Relaxed structures: Fd-3m ZnGa2O4(100) on Fd-3m C(100)

1 cell of ZnGa2O4(100) on 5 of C(100), with [011] along [01-3]; the film is strained by −4.4% and −4.4% in the plane and +5.3% along its normal. The learned potential PET-MAD placed the film on the substrate, for up to three pairs of terminations. DFT then relaxed up to 6 Å on each side of the interface, with the rest of the substrate held and the rest of the film rigid, and the same atoms of each slab alone.

The interface (80 C, 18 Ga, 10 H, 36 O and 9 Zn atoms), relaxed in r2SCAN+rVV10:
153
Lattice="2.5165 5.0329 0 -5.0329 2.5165 0 0 0 50.4" pbc="T T F"
H -0.246 1.26 7.472
H -2.762 3.776 7.472
H -0.246 3.776 7.472
H -2.762 6.292 7.472
H -0.246 6.293 7.472
H -1.362 1.256 8.237
H -3.878 3.772 8.237
H -1.362 3.772 8.237
H 1.154 3.772 8.237
H -1.362 6.288 8.237
C -2.368 1.259 8.489
C 0.148 1.259 8.489
C -2.368 3.776 8.489
C 0.148 3.776 8.489
C -2.368 6.292 8.489
C -2.522 2.517 9.324
C -0.005 2.517 9.324
C -2.522 5.034 9.324
C -0.005 5.033 9.324
C 2.511 5.034 9.324
C -3.776 2.517 10.223
C -1.26 2.517 10.223
C 1.256 2.517 10.223
C -1.26 5.033 10.223
C 1.256 5.033 10.223
C -1.258 1.258 11.106
C -3.774 3.774 11.106
C -1.258 3.775 11.106
C 1.259 3.775 11.106
C -1.258 6.291 11.106
C -2.517 1.258 11.994
C 0 1.258 11.994
C -2.517 3.774 11.994
C 0 3.774 11.994
C -2.517 6.291 11.994
C 0 0 12.88
C -2.517 2.517 12.88
C 0 2.517 12.88
C -2.517 5.033 12.88
C 0 5.033 12.88
C -3.775 2.517 13.77
C -1.258 2.517 13.77
C 1.258 2.517 13.77
C -1.258 5.033 13.77
C 1.258 5.033 13.77
C -1.258 1.258 14.659
C -3.775 3.775 14.659
C -1.258 3.775 14.659
C 1.258 3.775 14.659
C -1.258 6.291 14.659
C -2.516 1.258 15.549
C 0 1.258 15.549
C -2.517 3.775 15.549
C 0 3.775 15.549
C -2.517 6.291 15.549
C 0 0 16.439
C -2.517 2.517 16.439
C 0 2.517 16.439
C -2.517 5.033 16.439
C 0 5.033 16.439
C -3.775 2.517 17.329
C -1.258 2.517 17.329
C 1.258 2.517 17.329
C -1.258 5.033 17.329
C 1.258 5.033 17.329
C -1.26 1.245 18.224
C -3.777 3.784 18.225
C -1.257 3.775 18.208
C 1.256 3.777 18.223
C -1.259 6.294 18.208
C -0.008 1.257 19.14
C -2.501 3.79 19.084
C -0.013 3.754 19.118
C -2.509 6.315 19.104
C -0.007 6.272 19.093
C -2.508 2.509 19.921
C -5.017 2.521 20.041
C -0.029 2.508 20.044
C -0.032 4.979 20.003
C -2.494 5.095 19.972
C -3.676 2.527 20.855
C -1.359 2.513 20.928
C -3.719 5.029 20.856
C 1.22 5.031 20.922
C -1.282 5.036 20.959
C 1.134 3.741 21.691
C -3.4 3.792 21.668
C -1.6 1.244 21.773
C -1.771 3.775 21.8
C -0.884 6.329 21.777
O 0.665 3.657 22.818
O -1.589 6.536 22.947
Ga 0.163 1.162 22.955
Zn -1.496 3.588 23.771
O 0.31 0.911 24.811
Ga -1.469 6.552 24.889
O -2.146 2.121 25.101
O 1.766 3.599 25.074
O -0.806 4.751 25.193
Ga 1.047 5.282 25.239
Zn 0.985 2.247 26.131
O 0.922 5.439 27.142
O -1.418 6.618 27.052
Ga -2.163 2.26 27.21
Ga -0.921 4.772 27.245
O -0.352 2.91 27.381
O -2.727 4.094 27.386
Zn 2.295 4.729 28.325
O -2.127 2.308 29.259
O -0.943 4.687 29.258
Ga -0.277 2.868 29.413
Ga -2.793 4.126 29.413
O 0.389 1.05 29.568
O 1.573 3.429 29.569
Zn -0.276 6.013 30.509
O -0.208 2.832 31.448
O -2.863 4.164 31.449
Ga 0.353 0.981 31.604
Ga 1.611 3.498 31.604
O 1.051 5.348 31.76
O -1.604 6.68 31.759
Zn -1.536 3.496 32.699
O 0.316 0.912 33.639
O 1.647 3.567 33.64
Ga 0.981 5.384 33.794
Ga -1.536 6.643 33.794
O -0.869 4.825 33.95
O -2.202 2.17 33.951
Zn 0.982 2.238 34.89
O 0.912 5.422 35.83
O -1.466 6.606 35.83
Ga -2.164 2.24 35.986
Ga -0.906 4.756 35.985
O -0.346 2.905 36.14
O -2.724 4.09 36.141
Zn 2.206 4.685 37.068
O -2.111 2.313 38.041
O -0.935 4.689 38.017
O 0.361 1.049 38.248
Ga -0.26 2.89 38.159
Ga -2.788 4.144 38.183
O 1.553 3.402 38.345
Zn -0.183 5.94 39.283
Ga 0.268 0.863 40.14
O -2.926 4.087 40.177
O -0.224 2.741 40.362
O -1.549 6.674 40.495
O 1.097 5.229 40.555
Ga 1.588 3.393 40.687
Zn -1.79 3.118 41.437
Ga -1.336 6.41 42.437
O -2.86 5.559 42.481
O -2.441 2.229 42.927

The strained slab of Fd-3m ZnGa2O4(100) alone (18 Ga, 36 O and 9 Zn atoms), relaxed in r2SCAN+rVV10:
63
Lattice="2.5165 5.0329 0 -5.0329 2.5165 0 0 0 33.6" pbc="T T F"
O -0.217 2.777 6.6
Ga 0.728 1.5 7.219
O -3.255 2.599 7.152
Zn -1.448 3.3 7.918
O -3.214 6.124 8.887
Ga -1.379 6.7 8.871
O 0.309 0.974 9.049
O -0.785 4.837 9.063
Ga 1.075 5.277 9.319
O -2.079 2.103 9.378
Zn 1.071 2.367 10.222
O -1.429 6.584 11.144
O 0.918 5.357 11.228
Ga -2.153 2.225 11.321
Ga -0.922 4.767 11.331
O -0.332 2.916 11.469
O -2.712 4.09 11.473
Zn 2.316 4.722 12.421
O -2.112 2.306 13.352
O -0.927 4.684 13.351
Ga -0.262 2.865 13.507
Ga -2.778 4.123 13.507
O 0.404 1.048 13.662
O 1.588 3.426 13.663
Zn -0.261 6.01 14.603
O -0.192 2.829 15.542
O -2.848 4.161 15.543
Ga 0.368 0.979 15.697
Ga 1.626 3.495 15.698
O 1.066 5.345 15.854
O -1.589 6.677 15.852
Zn -1.52 3.494 16.793
O 0.331 0.909 17.733
O 1.663 3.564 17.734
Ga 0.996 5.382 17.888
Ga -1.52 6.64 17.888
O -2.187 2.168 18.045
O -0.854 4.822 18.044
Zn 0.997 2.236 18.984
O 0.927 5.419 19.924
O -1.451 6.604 19.924
Ga -2.149 2.237 20.08
Ga -0.891 4.753 20.079
O -0.331 2.902 20.234
O -2.709 4.087 20.235
Zn 2.221 4.682 21.162
O -2.096 2.311 22.134
O -0.92 4.686 22.111
O 0.376 1.046 22.342
Ga -0.245 2.887 22.253
Ga -2.773 4.141 22.277
O 1.568 3.4 22.439
Zn -0.168 5.937 23.377
Ga 0.283 0.861 24.234
O -2.911 4.085 24.271
O -0.209 2.739 24.456
O 1.112 5.226 24.649
O -1.533 6.671 24.588
Ga 1.603 3.39 24.781
Zn -1.775 3.115 25.53
Ga -1.321 6.408 26.531
O -2.845 5.556 26.575
O -2.425 2.227 27.02

The interface (80 C, 18 Ga, 10 H, 36 O and 9 Zn atoms), relaxed in r2SCAN+rVV10:
153
Lattice="2.5165 5.0329 0 -5.0329 2.5165 0 0 0 50.4" pbc="T T F"
H -0.246 1.26 7.271
H -2.762 3.776 7.271
H -0.246 3.776 7.271
H -2.762 6.292 7.271
H -0.246 6.293 7.271
H -1.362 1.256 8.036
H -3.878 3.772 8.036
H -1.362 3.772 8.036
H 1.154 3.772 8.036
H -1.362 6.288 8.036
C -2.368 1.259 8.288
C 0.148 1.259 8.288
C -2.368 3.776 8.288
C 0.148 3.776 8.288
C -2.368 6.292 8.288
C -2.522 2.517 9.123
C -0.005 2.517 9.123
C -2.522 5.034 9.123
C -0.005 5.033 9.123
C 2.511 5.034 9.123
C -3.776 2.517 10.022
C -1.26 2.517 10.022
C 1.256 2.517 10.022
C -1.26 5.033 10.022
C 1.256 5.033 10.022
C -1.258 1.258 10.905
C -3.774 3.774 10.905
C -1.258 3.775 10.905
C 1.259 3.775 10.905
C -1.258 6.291 10.905
C -2.517 1.258 11.794
C 0 1.258 11.794
C -2.517 3.774 11.794
C 0 3.774 11.794
C -2.517 6.291 11.794
C 0 0 12.679
C -2.517 2.517 12.679
C 0 2.517 12.679
C -2.517 5.033 12.679
C 0 5.033 12.679
C -3.775 2.517 13.569
C -1.258 2.517 13.569
C 1.258 2.517 13.569
C -1.258 5.033 13.569
C 1.258 5.033 13.569
C -1.258 1.258 14.459
C -3.775 3.775 14.459
C -1.258 3.775 14.459
C 1.258 3.775 14.459
C -1.258 6.291 14.459
C -2.516 1.258 15.348
C 0 1.258 15.348
C -2.517 3.775 15.348
C 0 3.775 15.348
C -2.517 6.291 15.348
C 0 0 16.238
C -2.517 2.517 16.238
C 0 2.517 16.238
C -2.517 5.033 16.238
C 0 5.033 16.238
C -3.775 2.517 17.128
C -1.258 2.517 17.128
C 1.258 2.517 17.128
C -1.258 5.033 17.128
C 1.258 5.033 17.128
C -1.252 1.254 18.003
C -3.775 3.771 18.025
C -1.264 3.779 18.012
C 1.256 3.765 18.027
C -1.264 6.303 18.02
C -0.004 1.22 18.914
C -2.507 1.285 18.869
C -2.513 3.803 18.924
C -0.011 3.759 18.889
C -2.521 6.29 18.951
C -0.006 5.063 19.705
C -0.017 2.431 19.776
C -2.496 2.566 19.775
C 2.501 5.008 19.865
C -2.51 5.058 19.877
C -3.707 2.543 20.705
C -1.26 2.503 20.713
C 1.152 5.031 20.717
C -1.189 5.057 20.701
C 1.217 2.485 20.773
C -0.743 3.771 21.385
C 0.663 3.756 21.407
C -1.72 1.257 21.547
C -0.859 6.321 21.52
C -3.726 3.764 21.563
O -1.478 6.368 22.806
O -1.315 1.174 22.896
Ga -4.548 3.172 23.117
Zn -0.183 5.933 24.199
O -4.523 3.495 25.005
O 1.641 3.324 25.115
O -2.003 2.304 25.431
Ga -0.133 2.815 25.386
Ga -2.682 4.13 25.356
O -0.819 4.626 25.431
Zn 2.319 4.661 26.34
O -0.242 2.847 27.346
O -2.616 4.047 27.333
Ga -2.067 2.188 27.491
Ga -0.795 4.712 27.516
O 1.023 5.372 27.626
O -1.366 6.565 27.624
Zn 1.094 2.191 28.602
O -2.091 2.124 29.519
O -0.766 4.782 29.518
Ga 1.088 5.341 29.674
Ga -1.429 6.599 29.674
O 0.425 0.866 29.829
O 1.749 3.524 29.83
Zn -1.428 3.453 30.769
O 1.158 5.307 31.709
O -1.5 6.632 31.71
Ga 0.458 0.936 31.864
Ga 1.716 3.453 31.865
O -0.099 2.791 32.02
O -2.758 4.115 32.019
Zn -0.17 5.971 32.96
O 0.492 1.007 33.899
O 1.683 3.382 33.9
Ga -0.17 2.824 34.055
Ga -2.687 4.083 34.055
O -2.025 2.266 34.211
O -0.833 4.64 34.21
Zn 2.347 4.711 35.151
O -0.242 2.857 36.091
O -2.616 4.049 36.09
Ga -2.058 2.194 36.246
Ga -0.8 4.711 36.245
O 1.017 5.374 36.401
O -1.358 6.565 36.402
Zn 1.119 2.256 37.331
O -2.082 2.111 38.288
O -0.765 4.778 38.281
Ga 1.072 5.312 38.421
Ga -1.438 6.605 38.431
O 0.381 0.909 38.525
O 1.753 3.553 38.61
Zn -1.285 3.39 39.532
Ga 0.46 1.062 40.44
O -1.453 6.743 40.376
O -2.735 4.046 40.701
O 1.226 5.333 40.705
O 0.053 2.845 40.869
Ga -3.168 6.002 40.879
Zn -0.227 6.173 41.832
Ga -2.106 3.885 42.539
O -2.098 5.646 42.603
O -2.111 2.301 43.167

The strained slab of Fd-3m ZnGa2O4(100) alone (18 Ga, 36 O and 9 Zn atoms), relaxed in r2SCAN+rVV10:
63
Lattice="2.5165 5.0329 0 -5.0329 2.5165 0 0 0 33.6" pbc="T T F"
O 1.144 5.298 6.609
Ga -4.817 2.792 7.229
O -3.053 2.803 7.161
Zn -0.013 5.971 7.926
Ga -2.692 3.876 8.88
O -3.332 5.689 8.894
O 0.385 0.928 9.058
O -0.845 4.519 9.072
Ga -0.08 2.767 9.327
O -1.95 2.161 9.386
Zn 2.244 4.515 10.231
O -0.239 2.844 11.236
O -2.628 3.986 11.151
Ga -2.092 2.147 11.329
Ga -0.871 4.671 11.338
O 0.964 5.309 11.477
O -1.403 6.509 11.481
Zn -3.925 4.623 12.429
O -2.132 2.067 13.36
O -0.808 4.725 13.359
Ga 1.046 5.284 13.514
Ga -1.47 6.542 13.515
O 0.384 0.808 13.67
O 1.708 3.467 13.671
Zn -1.469 3.396 14.61
O 1.117 5.25 15.55
O -1.542 6.575 15.551
Ga 0.417 0.879 15.705
Ga 1.675 3.395 15.706
O -0.141 2.733 15.861
O -2.799 4.058 15.86
Zn -0.211 5.913 16.801
O 0.451 0.95 17.74
O 1.642 3.325 17.741
Ga -0.212 2.767 17.896
Ga -2.728 4.026 17.896
O -2.067 2.209 18.052
O -0.874 4.583 18.051
Zn 2.306 4.654 18.992
O -0.283 2.8 19.932
O -2.657 3.992 19.931
Ga -2.1 2.137 20.087
Ga -0.841 4.654 20.087
O 0.976 5.316 20.241
O -1.399 6.508 20.243
Zn 1.078 2.199 21.172
O -2.123 2.054 22.13
O -0.807 4.721 22.122
Ga 1.031 5.255 22.262
Ga -1.48 6.548 22.272
O 0.34 0.852 22.366
O 1.712 3.495 22.451
Zn -1.326 3.333 23.373
O -1.494 6.686 24.217
Ga 0.419 1.005 24.281
O -2.776 3.989 24.542
O 1.185 5.276 24.546
O 0.012 2.787 24.71
Ga -3.209 5.945 24.72
Zn -0.268 6.116 25.673
Ga -2.147 3.828 26.38
O -2.139 5.589 26.444
O -2.152 2.244 27.008
